Relaxed structures: P63mc BeO(11-20) on F-43m NdPdBi(110)

3 cells of BeO(11-20) on 2 of NdPdBi(110), with [1-100] along [1-10]; the film is strained by +3.8% and +3.2% in the plane and −1.1% along its normal. The learned potential PET-MAD placed the film on the substrate, for up to three pairs of terminations. DFT then relaxed up to 6 Å on each side of the interface, with the rest of the substrate held and the rest of the film rigid, and the same atoms of each slab alone.

The interface (72 Be, 20 Bi, 20 Nd, 72 O and 20 Pd atoms), relaxed in r2SCAN+rVV10:
204
Lattice="4.8059 0 0 0 13.5931 0 0 0 51.84" pbc="T T F"
Bi 2.405 0.019 6.608
Bi 2.405 6.816 6.608
Nd 2.404 3.409 6.689
Nd 2.404 10.206 6.689
Pd 0.005 5.11 6.886
Pd 0.005 11.907 6.886
Pd 2.402 1.71 9.101
Bi 4.804 3.364 9.124
Nd 0 6.788 9.069
Pd 2.402 8.506 9.101
Bi 4.804 10.161 9.124
Nd 0 13.584 9.069
Bi 2.403 0 11.55
Nd 2.403 3.398 11.55
Pd 0 5.097 11.55
Bi 2.403 6.797 11.55
Nd 2.403 10.195 11.55
Pd 0 11.894 11.55
Nd 0 0 13.953
Pd 2.403 1.699 13.953
Bi 0 3.398 13.953
Nd 0 6.797 13.953
Pd 2.403 8.496 13.953
Bi 0 10.195 13.953
Bi 2.403 0 16.356
Nd 2.403 3.398 16.356
Pd 0 5.097 16.356
Bi 2.403 6.797 16.356
Nd 2.403 10.195 16.356
Pd 0 11.894 16.356
Nd 0 0 18.759
Pd 2.403 1.699 18.759
Bi 0 3.398 18.759
Nd 0 6.797 18.759
Pd 2.403 8.496 18.759
Bi 0 10.195 18.759
Bi 2.403 0 21.162
Nd 2.403 3.398 21.162
Pd 0 5.097 21.162
Bi 2.403 6.797 21.162
Nd 2.403 10.195 21.162
Pd 0 11.894 21.162
Nd 0 0 23.565
Pd 2.403 1.699 23.565
Bi 0 3.398 23.565
Nd 0 6.797 23.565
Pd 2.403 8.496 23.565
Bi 0 10.195 23.565
Nd 2.449 3.375 25.955
Pd 0.052 5.143 25.972
Bi 2.454 6.745 25.969
Nd 2.358 10.172 25.955
Pd 4.754 11.939 25.972
Bi 2.352 13.541 25.969
Pd 2.346 1.641 28.185
Pd 2.461 8.438 28.184
Bi 0.041 3.376 28.322
Bi 4.766 10.172 28.322
Nd 0.171 6.741 28.428
Nd 4.636 13.537 28.428
O 1.507 6.016 30.593
O 3.303 12.812 30.593
O 1.68 1.376 30.671
Be 3.032 2.219 30.713
Be 1.556 4.391 30.673
O 3.13 8.173 30.67
Be 1.778 9.015 30.713
Be 3.254 11.187 30.673
O 2.966 3.755 30.773
O 1.844 10.551 30.772
Be 2.882 6.682 30.909
Be 1.928 13.478 30.908
O 4.019 1.509 31.872
Be 0.765 2.071 31.864
O 0.684 3.768 31.919
Be 3.911 4.309 31.905
O 3.939 6.03 31.907
Be 0.707 6.605 31.895
O 0.791 8.306 31.871
Be 4.044 8.868 31.864
O 4.127 10.564 31.919
Be 0.9 11.105 31.905
O 0.871 12.826 31.907
Be 4.103 13.401 31.895
Be 1.562 4.319 33.248
O 1.572 6.049 33.235
Be 3.248 11.116 33.246
O 3.238 12.845 33.236
O 1.611 1.513 33.254
Be 3.194 2.079 33.259
O 3.153 3.771 33.299
Be 3.17 6.609 33.291
O 3.2 8.31 33.255
Be 1.617 8.875 33.258
O 1.657 10.567 33.299
Be 1.64 13.406 33.291
O 4.02 1.506 34.573
Be 0.799 2.074 34.575
O 0.772 3.777 34.584
Be 3.991 4.328 34.582
O 4.006 6.044 34.577
Be 0.79 6.602 34.576
O 0.791 8.303 34.573
Be 4.013 8.871 34.575
O 4.038 10.574 34.584
Be 0.819 11.124 34.582
O 0.804 12.84 34.577
Be 4.02 13.398 34.577
O 1.615 1.512 35.905
Be 3.208 2.07 35.906
O 3.194 3.777 35.905
Be 1.605 4.336 35.905
O 1.615 6.043 35.905
Be 3.208 6.601 35.906
O 3.194 8.308 35.905
Be 1.605 8.867 35.905
O 1.615 10.574 35.905
Be 3.208 11.132 35.906
O 3.194 12.839 35.905
Be 1.605 13.398 35.905
O 4.018 1.512 37.234
Be 0.805 2.07 37.235
O 0.791 3.777 37.234
Be 4.008 4.336 37.234
O 4.018 6.043 37.234
Be 0.805 6.601 37.235
O 0.791 8.308 37.234
Be 4.008 8.867 37.234
O 4.018 10.574 37.234
Be 0.805 11.132 37.235
O 0.791 12.839 37.234
Be 4.008 13.398 37.234
O 1.615 1.512 38.564
Be 3.208 2.07 38.564
O 3.194 3.777 38.564
Be 1.605 4.336 38.564
O 1.615 6.043 38.564
Be 3.208 6.601 38.564
O 3.194 8.308 38.564
Be 1.605 8.867 38.564
O 1.615 10.574 38.564
Be 3.208 11.132 38.564
O 3.194 12.839 38.564
Be 1.605 13.398 38.564
O 4.018 1.512 39.893
Be 0.805 2.07 39.893
O 0.791 3.777 39.893
Be 4.008 4.336 39.893
O 4.018 6.043 39.893
Be 0.805 6.601 39.893
O 0.791 8.308 39.893
Be 4.008 8.867 39.893
O 4.018 10.574 39.893
Be 0.805 11.132 39.893
O 0.791 12.839 39.893
Be 4.008 13.398 39.893
O 1.615 1.512 41.222
Be 3.208 2.07 41.222
O 3.194 3.777 41.222
Be 1.605 4.336 41.222
O 1.615 6.043 41.222
Be 3.208 6.601 41.222
O 3.194 8.308 41.222
Be 1.605 8.867 41.222
O 1.615 10.574 41.222
Be 3.208 11.132 41.222
O 3.194 12.839 41.222
Be 1.605 13.398 41.222
O 4.016 1.513 42.538
Be 0.8 2.073 42.524
O 0.794 3.778 42.538
Be 4.01 4.339 42.523
O 4.016 6.044 42.538
Be 0.8 6.604 42.524
O 0.794 8.309 42.538
Be 4.01 8.87 42.523
O 4.016 10.575 42.538
Be 0.8 11.135 42.524
O 0.794 12.84 42.538
Be 4.01 13.402 42.523
O 1.621 1.511 43.903
Be 3.191 2.064 43.928
O 3.189 3.774 43.901
Be 1.619 4.331 43.926
O 1.621 6.042 43.903
Be 3.191 6.595 43.928
O 3.189 8.305 43.901
Be 1.619 8.862 43.926
O 1.621 10.573 43.903
Be 3.191 11.126 43.928
O 3.189 12.836 43.901
Be 1.619 13.393 43.926
Be 0.615 2.193 44.964
Be 4.195 4.459 44.96
Be 0.615 6.724 44.964
Be 4.195 8.99 44.96
Be 0.615 11.255 44.964
Be 4.195 13.521 44.96
O 4.076 1.451 45.133
O 0.733 3.716 45.132
O 4.076 5.982 45.133
O 0.733 8.248 45.132
O 4.076 10.513 45.133
O 0.733 12.779 45.132

The strained slab of P63mc BeO(11-20) alone (72 Be and 72 O atoms), relaxed in r2SCAN+rVV10:
144
Lattice="4.8059 0 0 0 13.5931 0 0 0 28" pbc="T T F"
O 1.684 1.253 6.761
O 3.144 3.519 6.761
O 1.684 5.784 6.761
O 3.144 8.05 6.761
O 1.684 10.315 6.761
O 3.144 12.581 6.761
Be 3.026 1.996 6.927
Be 1.802 4.262 6.927
Be 3.026 6.527 6.927
Be 1.802 8.793 6.927
Be 3.026 11.058 6.927
Be 1.802 13.324 6.927
O 4.031 1.311 7.989
Be 0.797 1.863 7.96
O 0.796 3.576 7.989
Be 4.031 4.128 7.96
O 4.031 5.842 7.989
Be 0.797 6.394 7.96
O 0.796 8.107 7.989
Be 4.031 8.659 7.96
O 4.031 10.373 7.989
Be 0.797 10.925 7.96
O 0.797 12.638 7.989
Be 4.031 13.191 7.96
O 1.623 1.312 9.358
Be 3.214 1.87 9.369
O 3.205 3.578 9.358
Be 1.614 4.136 9.369
O 1.623 5.843 9.358
Be 3.214 6.401 9.369
O 3.205 8.109 9.358
Be 1.614 8.667 9.369
O 1.623 10.374 9.358
Be 3.214 10.932 9.369
O 3.205 12.64 9.358
Be 1.614 13.198 9.37
O 4.031 1.311 10.676
Be 0.813 1.869 10.673
O 0.797 3.576 10.676
Be 4.015 4.134 10.673
O 4.031 5.841 10.676
Be 0.813 6.4 10.673
O 0.797 8.107 10.676
Be 4.015 8.665 10.673
O 4.031 10.373 10.676
Be 0.813 10.931 10.673
O 0.797 12.638 10.676
Be 4.015 13.196 10.673
O 1.624 1.312 12.003
Be 3.216 1.87 12.003
O 3.203 3.577 12.003
Be 1.614 4.136 12.003
O 1.624 5.843 12.003
Be 3.216 6.401 12.003
O 3.203 8.108 12.003
Be 1.614 8.667 12.003
O 1.624 10.374 12.003
Be 3.216 10.932 12.003
O 3.203 12.639 12.003
Be 1.614 13.198 12.003
O 4.027 1.312 13.332
Be 0.814 1.87 13.332
O 0.8 3.577 13.332
Be 4.017 4.136 13.332
O 4.027 5.843 13.332
Be 0.814 6.401 13.332
O 0.8 8.108 13.332
Be 4.017 8.667 13.332
O 4.027 10.374 13.332
Be 0.814 10.932 13.332
O 0.8 12.639 13.332
Be 4.017 13.198 13.332
O 1.624 1.312 14.661
Be 3.216 1.87 14.661
O 3.203 3.577 14.661
Be 1.614 4.136 14.661
O 1.624 5.843 14.661
Be 3.216 6.401 14.661
O 3.203 8.108 14.661
Be 1.614 8.667 14.661
O 1.624 10.374 14.661
Be 3.216 10.932 14.661
O 3.203 12.639 14.661
Be 1.614 13.198 14.661
O 4.027 1.312 15.99
Be 0.814 1.87 15.991
O 0.8 3.577 15.99
Be 4.017 4.136 15.99
O 4.027 5.843 15.99
Be 0.814 6.401 15.991
O 0.8 8.108 15.99
Be 4.017 8.667 15.99
O 4.027 10.374 15.99
Be 0.814 10.932 15.991
O 0.8 12.639 15.99
Be 4.017 13.198 15.99
O 1.624 1.312 17.319
Be 3.216 1.87 17.32
O 3.203 3.577 17.319
Be 1.614 4.136 17.32
O 1.624 5.843 17.319
Be 3.216 6.401 17.32
O 3.203 8.108 17.319
Be 1.614 8.667 17.32
O 1.624 10.374 17.319
Be 3.216 10.932 17.32
O 3.203 12.639 17.319
Be 1.614 13.198 17.32
O 4.024 1.313 18.636
Be 0.809 1.873 18.622
O 0.803 3.578 18.636
Be 4.019 4.139 18.621
O 4.024 5.844 18.636
Be 0.809 6.404 18.622
O 0.803 8.109 18.636
Be 4.019 8.67 18.621
O 4.024 10.375 18.636
Be 0.809 10.935 18.622
O 0.803 12.64 18.636
Be 4.019 13.201 18.621
O 1.63 1.311 20.001
Be 3.2 1.864 20.026
O 3.198 3.574 19.998
Be 1.628 4.13 20.024
O 1.63 5.842 20.001
Be 3.2 6.395 20.026
O 3.198 8.105 19.998
Be 1.628 8.662 20.024
O 1.63 10.373 20.001
Be 3.2 10.926 20.026
O 3.198 12.636 19.998
Be 1.628 13.193 20.024
Be 0.624 1.993 21.061
Be 4.204 4.258 21.057
Be 0.624 6.524 21.061
Be 4.204 8.79 21.057
Be 0.624 11.055 21.061
Be 4.204 13.321 21.057
O 4.085 1.251 21.231
O 0.742 3.516 21.229
O 4.085 5.782 21.231
O 0.742 8.047 21.229
O 4.085 10.313 21.231
O 0.742 12.579 21.229
